Relaxed structures: Pm-3m TmTl(111) on Fm-3m Cu(111)

3 cells of TmTl(111) on 13 of Cu(111), with [11-2] along [3-41]; the film is strained by +0.2% and +0.2% in the plane and +0.1% along its normal. The learned potential PET-MAD placed the film on the substrate, for up to three pairs of terminations. DFT then relaxed up to 6 Å on each side of the interface, with the rest of the substrate held and the rest of the film rigid, and the same atoms of each slab alone.

The interface (78 Cu, 18 Tl and 18 Tm atoms), relaxed in r2SCAN+rVV10:
114
Lattice="-2.5239 8.7432 0 -6.3098 -6.5574 0 0 0 38.4" pbc="T T F"
Cu -6.309 -3.648 7.19
Cu -3.785 -3.648 7.19
Cu -7.571 -1.462 7.19
Cu -5.047 -1.462 7.19
Cu -2.523 -1.462 7.19
Cu -6.309 0.724 7.19
Cu -3.785 0.724 7.19
Cu -1.261 0.724 7.19
Cu -7.571 2.909 7.19
Cu -5.047 2.909 7.19
Cu -2.523 2.909 7.19
Cu -3.785 5.095 7.19
Cu -2.523 7.281 7.19
Cu -6.31 -5.106 9.218
Cu -5.048 -2.92 9.218
Cu -6.31 -0.734 9.218
Cu -3.786 -0.734 9.218
Cu -1.262 -0.734 9.218
Cu -7.572 1.452 9.218
Cu -5.048 1.452 9.218
Cu -2.524 1.452 9.218
Cu -6.31 3.638 9.218
Cu -3.786 3.638 9.218
Cu -1.262 3.638 9.218
Cu -5.048 5.823 9.218
Cu -2.524 5.823 9.218
Cu -5.043 -4.369 11.25
Cu -6.305 -2.184 11.25
Cu -3.781 -2.184 11.25
Cu -7.567 0.002 11.25
Cu -5.043 0.002 11.25
Cu -2.519 0.002 11.25
Cu -8.829 2.188 11.25
Cu -6.305 2.188 11.25
Cu -3.781 2.188 11.25
Cu -1.257 2.188 11.25
Cu -5.043 4.374 11.25
Cu -2.519 4.374 11.25
Cu -3.781 6.559 11.25
Cu -6.321 -3.616 13.298
Cu -3.8 -3.625 13.3
Cu -7.579 -1.44 13.313
Cu -5.052 -1.44 13.31
Cu -2.534 -1.445 13.308
Cu -6.311 0.746 13.3
Cu -3.79 0.737 13.31
Cu -1.267 0.734 13.299
Cu -7.578 2.926 13.284
Cu -5.038 2.924 13.298
Cu -2.53 2.926 13.315
Cu -3.792 5.109 13.313
Cu -2.541 7.288 13.3
Cu -6.319 -5.058 15.3
Cu -7.604 1.487 15.315
Cu -6.318 3.656 15.303
Cu -5.072 -2.875 15.355
Cu -6.327 -0.679 15.351
Cu -3.804 -0.701 15.385
Cu -1.287 -0.713 15.358
Cu -5.052 1.486 15.359
Cu -2.522 1.477 15.354
Cu -3.785 3.665 15.378
Cu -1.284 3.694 15.37
Cu -5.083 5.849 15.355
Cu -2.554 5.846 15.377
Cu -6.322 -6.466 17.369
Cu -5.016 -4.365 17.355
Cu -3.834 -2.158 17.44
Cu -6.315 -2.119 17.424
Cu -2.509 0.004 17.429
Cu -7.648 0.088 17.386
Cu -5.038 0.074 17.433
Cu -6.362 2.195 17.386
Cu -3.765 2.207 17.432
Cu -1.192 2.264 17.37
Cu -5.068 4.322 17.377
Cu -3.822 6.583 17.428
Cu -2.534 4.409 17.506
Tl -6.459 -0.542 19.658
Tl -2.256 1.546 19.655
Tl -5.073 5.613 19.658
Tm -5.744 -3.563 19.854
Tm -5.225 2.432 19.863
Tm -2.806 7.737 19.861
Tl -2.51 4.384 21.301
Tl -3.768 -0.7 21.381
Tl -7.543 2.933 21.789
Tm -6.685 -0.1 22.582
Tm -1.795 1.517 22.574
Tm -5.353 5.188 22.573
Tl -5.863 -2.931 23.603
Tl -4.638 2.211 23.629
Tl -3.322 7.326 23.606
Tm -3.772 -0.712 24.742
Tm -7.558 2.931 24.742
Tm -2.51 4.388 24.742
Tl -6.717 0.016 25.814
Tl -1.669 1.474 25.814
Tl -5.455 5.117 25.814
Tm -5.877 -2.9 26.966
Tm -4.615 2.2 26.966
Tm -3.353 7.3 26.966
Tl -3.77 -0.714 27.972
Tl -7.556 2.929 27.972
Tl -2.508 4.386 27.972
Tm -6.714 0.012 29.173
Tm -1.666 1.469 29.173
Tm -5.452 5.112 29.173
Tl -5.87 -2.901 30.567
Tl -4.608 2.199 30.567
Tl -3.346 7.299 30.567
Tm -3.769 -0.713 31.079
Tm -7.555 2.93 31.079
Tm -2.507 4.387 31.079

The strained slab of Pm-3m TmTl(111) alone (18 Tl and 18 Tm atoms), relaxed in r2SCAN+rVV10:
36
Lattice="-2.5239 8.7432 0 -6.3098 -6.5574 0 0 0 25.6" pbc="T T F"
Tl -6.753 -0.001 7.067
Tl -1.73 1.478 7.072
Tl -5.484 5.131 7.067
Tm -5.9 -2.928 8.139
Tm -4.66 2.205 8.148
Tm -3.363 7.319 8.139
Tl -3.8 -0.721 8.908
Tl -2.535 4.389 8.915
Tl -7.58 2.925 9
Tm -6.745 0.003 10.254
Tm -1.711 1.473 10.256
Tm -5.479 5.123 10.254
Tl -5.895 -2.899 11.312
Tl -4.628 2.196 11.316
Tl -3.374 7.294 11.311
Tm -3.784 -0.72 12.34
Tm -7.57 2.923 12.34
Tm -2.522 4.38 12.34
Tl -6.729 0.009 13.412
Tl -1.681 1.466 13.412
Tl -5.467 5.109 13.412
Tm -5.889 -2.908 14.564
Tm -4.627 2.192 14.564
Tm -3.365 7.292 14.564
Tl -3.782 -0.721 15.57
Tl -7.568 2.922 15.57
Tl -2.52 4.379 15.57
Tm -6.726 0.005 16.771
Tm -1.678 1.462 16.771
Tm -5.464 5.105 16.771
Tl -5.882 -2.909 18.164
Tl -4.62 2.191 18.164
Tl -3.358 7.292 18.164
Tm -3.781 -0.721 18.677
Tm -7.567 2.922 18.677
Tm -2.519 4.379 18.677

The interface (78 Cu, 18 Tl and 18 Tm atoms), relaxed in r2SCAN+rVV10:
114
Lattice="-2.5239 8.7432 0 -6.3098 -6.5574 0 0 0 38.4" pbc="T T F"
Cu -6.309 -3.648 7.132
Cu -3.785 -3.648 7.132
Cu -7.571 -1.462 7.132
Cu -5.047 -1.462 7.132
Cu -2.523 -1.462 7.132
Cu -6.309 0.724 7.132
Cu -3.785 0.724 7.132
Cu -1.261 0.724 7.132
Cu -7.571 2.909 7.132
Cu -5.047 2.909 7.132
Cu -2.523 2.909 7.132
Cu -3.785 5.095 7.132
Cu -2.523 7.281 7.132
Cu -6.31 -5.106 9.16
Cu -5.048 -2.92 9.16
Cu -6.31 -0.734 9.16
Cu -3.786 -0.734 9.16
Cu -1.262 -0.734 9.16
Cu -7.572 1.452 9.16
Cu -5.048 1.452 9.16
Cu -2.524 1.452 9.16
Cu -6.31 3.638 9.16
Cu -3.786 3.638 9.16
Cu -1.262 3.638 9.16
Cu -5.048 5.823 9.16
Cu -2.524 5.823 9.16
Cu -5.043 -4.369 11.192
Cu -6.305 -2.184 11.192
Cu -3.781 -2.184 11.192
Cu -7.567 0.002 11.192
Cu -5.043 0.002 11.192
Cu -2.519 0.002 11.192
Cu -8.829 2.188 11.192
Cu -6.305 2.188 11.192
Cu -3.781 2.188 11.192
Cu -1.257 2.188 11.192
Cu -5.043 4.374 11.192
Cu -2.519 4.374 11.192
Cu -3.781 6.559 11.192
Cu -3.775 -3.613 13.25
Cu -7.567 -1.442 13.249
Cu -5.063 -1.44 13.246
Cu -3.769 0.739 13.235
Cu -5.062 2.921 13.237
Cu -2.523 2.949 13.231
Cu -2.519 7.304 13.219
Cu -6.302 -3.641 13.255
Cu -2.525 -1.445 13.254
Cu -6.309 0.74 13.256
Cu -1.259 0.749 13.258
Cu -7.574 2.937 13.254
Cu -3.79 5.121 13.258
Cu -5.05 -2.873 15.297
Cu -3.823 -0.72 15.269
Cu -1.232 -0.719 15.267
Cu -5.003 1.447 15.273
Cu -7.603 1.487 15.28
Cu -2.523 1.571 15.263
Cu -6.324 3.722 15.27
Cu -3.855 3.655 15.274
Cu -1.227 3.665 15.271
Cu -2.526 5.899 15.269
Cu -6.331 -5.088 15.366
Cu -6.331 -0.673 15.353
Cu -5.027 5.868 15.368
Cu -2.488 0.09 17.078
Cu -6.276 2.217 17.116
Cu -2.549 4.417 17.106
Cu -5.035 -4.31 17.36
Cu -6.305 -2.122 17.364
Cu -3.756 -2.115 17.373
Cu -6.309 -6.488 17.518
Cu -7.546 0.076 17.472
Cu -5.025 0.058 17.501
Cu -3.774 2.235 17.528
Cu -1.269 2.247 17.509
Cu -5.028 4.414 17.492
Cu -3.764 6.598 17.53
Tm -2.814 -0.394 19.511
Tm -6.629 2.904 19.53
Tm -1.825 4.501 19.529
Tl -5.01 -2.761 19.813
Tl -2.502 7.414 20.103
Tl -3.774 2.358 20.382
Tm -5.811 -0.036 21.333
Tm -0.624 1.681 21.339
Tm -4.734 5.349 21.315
Tl -2.886 -0.554 22.603
Tl -6.681 3.06 22.61
Tl -1.629 4.51 22.609
Tm -2.451 7.422 23.491
Tm -4.971 -2.769 23.592
Tm -3.72 2.338 23.568
Tl -5.832 0.151 24.678
Tl -0.784 1.608 24.678
Tl -4.57 5.251 24.678
Tm -2.888 -0.578 25.749
Tm -6.674 3.065 25.749
Tm -1.626 4.522 25.749
Tl -4.99 -2.765 26.89
Tl -3.728 2.335 26.89
Tl -2.466 7.435 26.89
Tm -5.828 0.152 27.942
Tm -0.78 1.61 27.942
Tm -4.566 5.253 27.942
Tl -2.884 -0.577 29.31
Tl -6.67 3.066 29.31
Tl -1.622 4.523 29.31
Tm -4.988 -2.763 30.198
Tm -3.726 2.337 30.198
Tm -2.464 7.437 30.198
Tl -5.833 0.15 31.163
Tl -0.785 1.607 31.163
Tl -4.571 5.25 31.163

The strained slab of Pm-3m TmTl(111) alone (18 Tl and 18 Tm atoms), relaxed in r2SCAN+rVV10:
36
Lattice="-2.5239 8.7432 0 -6.3098 -6.5574 0 0 0 25.6" pbc="T T F"
Tm -2.829 -0.54 7.078
Tm -6.615 3.101 7.079
Tm -1.569 4.559 7.078
Tl -4.944 -2.725 7.482
Tl -3.682 2.376 7.488
Tl -2.42 7.476 7.486
Tm -5.779 0.186 8.86
Tm -0.73 1.648 8.86
Tm -4.519 5.291 8.86
Tl -2.861 -0.532 10.102
Tl -6.647 3.111 10.102
Tl -1.598 4.569 10.102
Tm -4.953 -2.719 11.099
Tm -3.692 2.381 11.097
Tm -2.43 7.482 11.097
Tl -5.824 0.203 12.201
Tl -0.776 1.66 12.201
Tl -4.562 5.303 12.201
Tm -2.879 -0.526 13.272
Tm -6.665 3.117 13.272
Tm -1.617 4.575 13.272
Tl -4.982 -2.713 14.414
Tl -3.72 2.387 14.414
Tl -2.458 7.487 14.414
Tm -5.819 0.205 15.465
Tm -0.771 1.662 15.465
Tm -4.557 5.305 15.465
Tl -2.875 -0.525 16.834
Tl -6.661 3.118 16.834
Tl -1.613 4.575 16.834
Tm -4.979 -2.711 17.721
Tm -3.717 2.389 17.721
Tm -2.455 7.49 17.721
Tl -5.824 0.202 18.687
Tl -0.776 1.659 18.687
Tl -4.562 5.302 18.687
